Relaxed surfaces of CsLuO2 (R-3m)

Miller indices refer to the conventional cell with roughly a = 3.5 Å, c = 20.2 Å. A slab's termination, or an adsorbate's site, needn't be the most stable one. Unless it was free, the lattice is the bulk crystal's, which may come from another functional.

A (10-17) slab (14 Cs, 14 Lu and 28 O atoms), relaxed in r2SCAN:
56
Lattice="6.9224 0 0 -1.7306 9.7651 0 0 0 31.0226" pbc="T T F"
Cs 5.223 9.105 7.797
Cs 1.731 2.744 8.564
O -0.073 7.533 9.198
O 3.546 7.535 9.214
O 0.067 4.711 9.344
O 3.403 4.706 9.361
Lu 5.196 6.004 9.546
Lu 1.734 6.227 9.451
Cs 5.091 1.769 9.986
O 5.16 9.673 11.221
Lu 0.004 8.33 11.341
O 1.766 9.66 11.298
Lu 3.477 8.222 11.412
O 1.724 6.746 11.454
O 5.198 6.678 11.518
Cs 0.025 4.053 12.222
Cs 3.428 4.063 12.262
O 5.187 1.984 13.305
Lu 0.006 0.538 13.449
O 1.735 1.985 13.39
Lu 3.457 0.526 13.46
O -0.013 8.82 13.505
O 3.478 8.8 13.55
Cs 1.722 6.403 14.409
Cs 5.198 6.393 14.412
O 0.012 4.107 15.409
O 3.449 4.108 15.391
Lu 1.731 2.628 15.522
Lu 5.191 2.636 15.5
O -0.012 1.156 15.614
O 3.474 1.155 15.632
Cs -0.007 8.635 16.611
Cs 3.47 8.626 16.614
O 1.714 6.228 17.473
O 5.204 6.209 17.518
O 5.188 3.278 17.633
Lu -0.006 4.726 17.574
Lu 3.466 4.737 17.563
O 1.735 3.279 17.718
Cs -0.025 1.211 18.801
Cs 3.494 1.2 18.76
O -0.006 8.351 19.504
Lu 1.714 6.807 19.61
O 3.467 8.282 19.568
O 3.426 5.368 19.725
Lu 5.188 6.698 19.682
O 0.032 5.356 19.802
Cs 1.832 3.494 21.037
Lu -0.004 9.024 21.476
Lu 3.458 8.801 21.572
O -0.067 0.552 21.679
O 3.52 0.557 21.662
O 1.646 7.493 21.809
O 5.265 7.495 21.824
Cs 5.191 2.519 22.459
Cs -0.031 5.923 23.226

A (0001) slab (4 Cs, 4 Lu and 8 O atoms), relaxed in r2SCAN:
16
Lattice="3.4612 0 0 0 5.9949 0 0 0 30.0092" pbc="T T F"
Cs 0 0.189 8.497
O 1.731 5.089 10.447
O 0 1.954 10.555
Lu 0 3.989 11.519
Lu 1.731 1.03 11.664
O 1.731 3.055 12.66
O 0 5.974 12.728
Cs 1.731 4.986 14.932
Cs 0 2.008 15.077
O 1.731 1.02 17.281
O 0 3.939 17.349
Lu 0 5.964 18.346
Lu 1.731 3.005 18.49
O 1.731 5.04 19.454
O 0 1.905 19.563
Cs 1.731 0.81 21.512

A (10-11) slab (10 Cs, 10 Lu and 20 O atoms), relaxed in r2SCAN with the first 18 atoms held:
40
Lattice="6.9224 0 0 -1.7306 6.8875 0 0 0 31.2088" pbc="T T F"
Lu 1.731 4.096 12.639
Lu 5.192 4.096 12.639
O 0 5.333 13.467
O 3.461 5.333 13.467
Cs 0 0.87 14.122
Cs 3.461 0.87 14.122
O 1.731 3.294 14.776
O 5.192 3.294 14.776
Lu 0 4.531 15.604
Lu 3.461 4.531 15.604
O 1.731 5.768 16.433
O 5.192 5.768 16.433
Cs 1.731 1.305 17.087
Cs 5.192 1.305 17.087
O 0 3.729 17.742
O 3.461 3.729 17.742
Lu 1.731 4.966 18.57
Lu 5.192 4.966 18.57
Cs 0.004 1.455 7.046
O 1.664 2.616 8.889
O 5.258 2.633 8.874
Lu 3.461 3.538 9.805
Lu 0 3.634 9.888
O 5.169 4.892 10.545
O 1.754 4.884 10.551
Cs 5.187 0.326 10.756
Cs 1.734 0.352 10.783
O -0.001 2.839 11.829
O 3.463 2.817 11.788
O 0.001 6.223 19.38
O 3.459 6.245 19.42
Cs -0.004 1.822 20.426
Cs 3.466 1.849 20.453
O 1.753 4.169 20.664
O 5.169 4.178 20.658
Lu 0 5.428 21.321
Lu 3.462 5.524 21.404
O 1.664 6.428 22.335
O 5.258 6.446 22.32
Cs 1.726 0.719 24.163

A (10-14) slab (6 Cs, 6 Lu and 12 O atoms), relaxed in r2SCAN:
24
Lattice="3.4612 0 0 0 7.9001 0 0 0 29.915" pbc="T T F"
Cs 1.731 3.264 7.908
O 0 5.98 8.368
Lu 1.731 7.302 8.733
O 0 0.941 8.827
O 1.731 7.409 10.829
Cs 0 4.74 10.942
Lu 0 1.016 11.111
O 1.731 2.406 11.396
O 0 1.001 13.363
Cs 1.731 6.373 13.61
Lu 1.731 2.444 13.69
O 0 3.894 13.975
O 1.731 2.49 15.94
Lu 0 3.939 16.225
Cs 0 0.01 16.305
O 1.731 5.383 16.552
O 0 3.978 18.519
Lu 1.731 5.368 18.804
Cs 1.731 1.644 18.973
O 0 6.875 19.086
O 1.731 5.442 21.088
Lu 0 6.982 21.182
O 1.731 0.404 21.547
Cs 0 3.12 22.007
